Relaxed point defects in Co9Si4B2 (I-42m)

Each is one defect in a periodic cell, named by the atoms that it adds and removes. Nearby atoms may have rearranged, and its site needn't be the most stable one. Unless it was free, the lattice is the bulk crystal's, which may come from another functional.

One interstitial Br atom (B10BrCo45Si20, net moment 35.6 μB), relaxed in r2SCAN with the lattice free:
76
Lattice="-4.2991 -4.2991 -6.2991 -0.003 8.5563 -4.169 8.5533 8.5532 -8.3379" pbc="T T T"
Si 2.933 11.48 -15.85
Si 5.599 14.147 -15.839
Co 2.597 9.186 -15.676
Co 4.957 10.291 -15.649
Co 4.268 12.815 -14.654
B 4.318 8.529 -14.603
Si 1.331 9.878 -13.794
Si 7.222 15.77 -13.704
Co 0.658 6.023 -13.56
Co 4.95 6.781 -13.588
Co 3.64 10.28 -13.635
Co 2.543 7.884 -13.532
Co 6.037 9.178 -13.541
Si 5.669 11.43 -13.496
Co 6.778 13.496 -13.527
Si 2.966 5.595 -13.385
B -0.012 4.291 -12.556
B 4.298 8.501 -12.526
Co 0.01 8.557 -12.546
Co 4.272 12.82 -12.232
Si 2.698 11.246 -11.876
Si -2.94 5.608 -11.68
Co 0.641 2.589 -11.507
Co 1.747 4.948 -11.48
Co -0.664 6.033 -11.514
Co 6.029 7.857 -11.486
Co 2.532 9.134 -11.475
Co 4.921 10.227 -11.48
Co 7.954 14.599 -11.478
Co 3.62 6.777 -11.44
Co 6.81 12.149 -11.406
Si 1.319 7.206 -11.301
Si 7.213 9.873 -11.312
Si 5.74 14.287 -11.346
Co -4.281 4.266 -10.463
B -0.015 4.309 -10.434
B 4.286 8.501 -10.424
Br 3.885 12.433 -9.981
Si -1.331 7.217 -9.567
Si 1.307 9.855 -9.56
Co 1.736 3.631 -9.466
Co -2.521 0.649 -9.391
Co -0.66 2.534 -9.363
Co -1.764 4.941 -9.419
Co 0.634 6.028 -9.372
Co 4.952 6.769 -9.358
Co 6.025 9.178 -9.383
Co 3.616 10.203 -9.354
Si 2.885 5.66 -9.327
Co 2.512 7.881 -9.342
Co 7.995 11.075 -9.348
Si -2.949 2.957 -9.216
Si 5.857 11.374 -9.099
B -4.253 -0.02 -8.387
B -0.044 4.289 -8.358
Co -0.011 8.537 -8.335
B 4.278 8.524 -8.304
Co -2.511 -0.672 -7.345
Co 0.589 2.523 -7.306
Co -1.767 3.611 -7.271
Co 1.682 4.912 -7.311
Co -0.687 6.021 -7.317
Co 6.054 7.945 -7.309
Co 2.52 9.2 -7.309
Si 2.9 11.448 -7.269
Co 3.605 6.801 -7.238
Si -1.339 1.31 -7.132
Si 1.328 7.204 -7.143
B -0.044 4.277 -6.255
Co -0.663 2.504 -5.173
Co 1.658 3.607 -5.185
Co 0.633 6.016 -5.215
Co 2.53 7.986 -5.179
Si 2.83 5.848 -4.93
B -0.021 4.269 -4.135
Co 0.655 2.512 -3.14
